Relaxed structures: La(001) on HfN(001) (rock salt structure)

The metal film is strained to fit the substrate, and the learned potential PET-MAD placed it. DFT then relaxed the substrate's upper half and the film's two nearest planes, with the rest of the film rigid.

The interface (48 Hf, 36 La and 48 N atoms), relaxed in r2SCAN+rVV10:
132
Lattice="6.3852 9.5779 0 -6.3852 9.5779 0 0 0 28.9507" pbc="T T F"
N -1.596 4.788 5.5
N 1.596 4.788 5.5
N -4.789 7.981 5.5
N -1.596 7.981 5.5
N 1.596 7.981 5.5
N 4.789 7.981 5.5
N -4.789 11.174 5.5
N -1.596 11.174 5.5
N 1.596 11.174 5.5
N 4.789 11.174 5.5
N -1.596 14.366 5.5
N 1.596 14.366 5.5
Hf 0 0 5.663
Hf 0 3.192 5.663
Hf -3.192 6.385 5.663
Hf 0 6.385 5.663
Hf 3.193 6.385 5.663
Hf -3.193 9.578 5.663
Hf 0 9.578 5.663
Hf 3.193 9.578 5.663
Hf -3.193 12.77 5.663
Hf 0 12.77 5.663
Hf 3.193 12.77 5.663
Hf 0 15.963 5.663
N 0 0 7.816
N 0 3.193 7.816
Hf -1.596 4.789 7.816
Hf 1.596 4.789 7.816
N -3.193 6.385 7.816
N 0 6.385 7.816
N 3.193 6.385 7.816
Hf -4.789 7.981 7.816
Hf -1.596 7.981 7.816
Hf 1.596 7.981 7.816
Hf 4.789 7.981 7.816
N -3.193 9.578 7.816
N 0 9.578 7.816
N 3.193 9.578 7.816
Hf -4.789 11.174 7.816
Hf -1.596 11.174 7.816
Hf 1.596 11.174 7.816
Hf 4.789 11.174 7.816
N -3.193 12.771 7.816
N 0 12.771 7.816
N 3.193 12.771 7.816
Hf -1.596 14.367 7.816
Hf 1.596 14.367 7.816
N 0 15.963 7.816
Hf 0.003 6.393 10.04
Hf -6.378 9.568 10.045
Hf 3.172 12.77 10.036
Hf 0.009 3.189 10.084
N -1.602 4.783 10.114
N 1.597 4.786 10.13
Hf -3.196 6.383 10.075
Hf 3.188 6.368 10.084
N -4.789 7.977 10.129
N -1.605 7.979 10.137
N 1.594 7.985 10.117
N 4.782 7.981 10.131
Hf -3.197 9.59 10.094
Hf -0.018 9.582 10.083
Hf 3.192 9.58 10.073
N -4.788 11.175 10.141
N 1.589 11.168 10.133
N 4.785 11.175 10.121
Hf -3.179 12.767 10.089
Hf -0.012 12.768 10.103
N 1.589 14.368 10.129
Hf -0.013 15.96 10.084
N -1.601 11.173 10.154
N -1.6 14.368 10.155
N -0.01 6.383 12.239
N 6.378 9.575 12.243
N 3.185 12.768 12.238
Hf -1.594 4.784 12.309
N -3.174 6.356 12.325
N 3.153 6.392 12.309
Hf 1.586 7.99 12.335
N -3.227 9.566 12.315
N -0.01 9.551 12.307
N 3.213 9.599 12.322
Hf 4.79 11.178 12.315
N -3.191 12.776 12.3
N 0.028 12.768 12.333
N -0.014 15.981 12.331
N -0.032 3.19 12.358
Hf 1.562 4.78 12.367
Hf -4.79 7.976 12.357
Hf -1.615 7.951 12.375
Hf 4.778 7.99 12.356
Hf -4.824 11.171 12.392
Hf -1.591 11.165 12.436
Hf 1.614 11.169 12.374
Hf -1.587 14.386 12.433
Hf 1.593 14.363 12.361
La -0.109 9.298 15.033
La -3.065 12.846 15.003
La -0.152 3.224 15.135
La -3.142 5.97 15.101
La 2.693 6.462 15.054
La -3.431 9.626 15.081
La 3.455 9.673 15.101
La 0.326 12.633 15.109
La 0.039 16.347 15.1
La -0.02 0.554 17.935
La -0.644 6.154 17.858
La 3.526 12.432 17.89
La 2.049 3.754 18.25
La 4.268 6.87 18.23
La -3.72 7.922 18.203
La 1.48 9.115 18.241
La 0.623 14.354 18.235
La -1.509 11.138 18.275
La -0.399 3.235 20.597
La -3.237 5.364 20.597
La 1.729 6.428 20.597
La -1.109 8.556 20.597
La 3.858 9.62 20.597
La -3.947 10.685 20.597
La 1.02 11.749 20.597
La -1.818 13.877 20.597
La 0.31 17.07 20.597
La -0.045 0.575 23.212
La 2.084 3.767 23.212
La -0.754 5.896 23.212
La 4.212 6.96 23.212
La -3.592 8.024 23.212
La 1.374 9.088 23.212
La -1.464 11.217 23.212
La 3.503 12.281 23.212
La 0.665 14.409 23.212

The strained film alone (36 La atoms), relaxed in r2SCAN+rVV10:
36
Lattice="6.3852 9.5779 0 -6.3852 9.5779 0 0 0 28.9507" pbc="T T F"
La -4.212 10.194 15.434
La -2.132 13.421 15.446
La 0.034 16.589 15.393
La -0.013 3.367 15.522
La -3.193 5.836 15.539
La -1.068 9.024 15.512
La 4.247 9.806 15.517
La 1.073 12.229 15.498
La 2.139 6.602 15.578
La -0.565 6.215 17.903
La 1.577 9.402 17.918
La 3.721 12.6 17.896
La -0.114 0.517 18.14
La 4.139 6.871 18.12
La -3.717 7.767 18.104
La -1.524 10.983 18.066
La 0.556 14.165 18.08
La 2.012 3.673 18.16
La -0.399 3.235 20.597
La -3.237 5.364 20.597
La 1.729 6.428 20.597
La -1.109 8.556 20.597
La 3.858 9.62 20.597
La -3.947 10.685 20.597
La 1.02 11.749 20.597
La -1.818 13.877 20.597
La 0.31 17.07 20.597
La -0.045 0.575 23.212
La 2.084 3.767 23.212
La -0.754 5.896 23.212
La 4.212 6.96 23.212
La -3.592 8.024 23.212
La 1.374 9.088 23.212
La -1.464 11.217 23.212
La 3.503 12.281 23.212
La 0.665 14.409 23.212

The substrate's slab alone (48 Hf and 48 N atoms), relaxed in r2SCAN+rVV10:
96
Lattice="6.3852 9.5779 0 -6.3852 9.5779 0 0 0 28.9507" pbc="T T F"
N -1.596 4.788 5.5
N 1.596 4.788 5.5
N -4.789 7.981 5.5
N -1.596 7.981 5.5
N 1.596 7.981 5.5
N 4.789 7.981 5.5
N -4.789 11.174 5.5
N -1.596 11.174 5.5
N 1.596 11.174 5.5
N 4.789 11.174 5.5
N -1.596 14.366 5.5
N 1.596 14.366 5.5
Hf 0 0 5.663
Hf 0 3.192 5.663
Hf -3.192 6.385 5.663
Hf 0 6.385 5.663
Hf 3.193 6.385 5.663
Hf -3.193 9.578 5.663
Hf 0 9.578 5.663
Hf 3.193 9.578 5.663
Hf -3.193 12.77 5.663
Hf 0 12.77 5.663
Hf 3.193 12.77 5.663
Hf 0 15.963 5.663
N 0 0 7.816
N 0 3.193 7.816
Hf -1.596 4.789 7.816
Hf 1.596 4.789 7.816
N -3.193 6.385 7.816
N 0 6.385 7.816
N 3.193 6.385 7.816
Hf -4.789 7.981 7.816
Hf -1.596 7.981 7.816
Hf 1.596 7.981 7.816
Hf 4.789 7.981 7.816
N -3.193 9.578 7.816
N 0 9.578 7.816
N 3.193 9.578 7.816
Hf -4.789 11.174 7.816
Hf -1.596 11.174 7.816
Hf 1.596 11.174 7.816
Hf 4.789 11.174 7.816
N -3.193 12.771 7.816
N 0 12.771 7.816
N 3.193 12.771 7.816
Hf -1.596 14.367 7.816
Hf 1.596 14.367 7.816
N 0 15.963 7.816
Hf 0 0 10.064
Hf 0 3.192 10.064
N -1.596 4.789 10.099
N 1.596 4.789 10.099
Hf -3.193 6.385 10.064
Hf 0 6.385 10.064
Hf 3.193 6.385 10.064
N -4.789 7.981 10.099
N -1.596 7.981 10.099
N 1.596 7.981 10.099
N 4.789 7.981 10.099
Hf -3.193 9.578 10.064
Hf 0 9.578 10.064
Hf 3.193 9.578 10.064
N -4.789 11.174 10.099
N -1.596 11.174 10.099
N 1.596 11.174 10.099
N 4.789 11.174 10.099
Hf -3.193 12.77 10.064
Hf 0 12.77 10.064
Hf 3.193 12.77 10.064
N -1.596 14.367 10.099
N 1.596 14.367 10.099
Hf 0 15.963 10.064
Hf -1.596 4.789 12.24
Hf 1.597 4.789 12.24
Hf -4.789 7.981 12.24
Hf -1.596 7.981 12.24
Hf 1.597 7.981 12.24
Hf 4.789 7.981 12.24
Hf -4.789 11.174 12.24
Hf -1.596 11.174 12.24
Hf 1.597 11.174 12.24
Hf 4.789 11.174 12.24
Hf -1.596 14.367 12.24
Hf 1.597 14.367 12.24
N 0 0 12.391
N 0 3.192 12.391
N -3.192 6.385 12.391
N 0 6.385 12.391
N 3.193 6.385 12.391
N -3.193 9.578 12.391
N 0 9.578 12.391
N 3.193 9.578 12.391
N -3.193 12.77 12.391
N 0 12.77 12.391
N 3.193 12.77 12.391
N 0 15.963 12.391

The strained film alone (36 La atoms), relaxed in r2SCAN+rVV10:
36
Lattice="6.3852 9.5779 0 -6.3852 9.5779 0 0 0 28.9507" pbc="T T F"
La -0.199 3.211 14.847
La -3.037 5.34 14.847
La 1.93 6.404 14.847
La -0.908 8.532 14.847
La 4.058 9.596 14.847
La -3.746 10.661 14.847
La 1.22 11.725 14.847
La -1.618 13.853 14.847
La 0.511 17.046 14.847
La 0.156 0.551 17.331
La 2.285 3.743 17.331
La -0.553 5.872 17.331
La 4.413 6.936 17.331
La -3.391 8 17.331
La 1.575 9.065 17.331
La -1.262 11.193 17.331
La 3.704 12.257 17.331
La 0.866 14.386 17.331
La -0.199 3.211 19.912
La -3.037 5.34 19.912
La 1.93 6.404 19.912
La -0.908 8.532 19.912
La 4.058 9.597 19.912
La -3.746 10.661 19.912
La 1.22 11.725 19.912
La -1.618 13.853 19.912
La 0.511 17.046 19.912
La 0.156 0.551 22.527
La 2.284 3.743 22.527
La -0.553 5.872 22.527
La 4.413 6.936 22.527
La -3.391 8 22.527
La 1.575 9.064 22.527
La -1.263 11.193 22.527
La 3.703 12.257 22.527
La 0.866 14.385 22.527
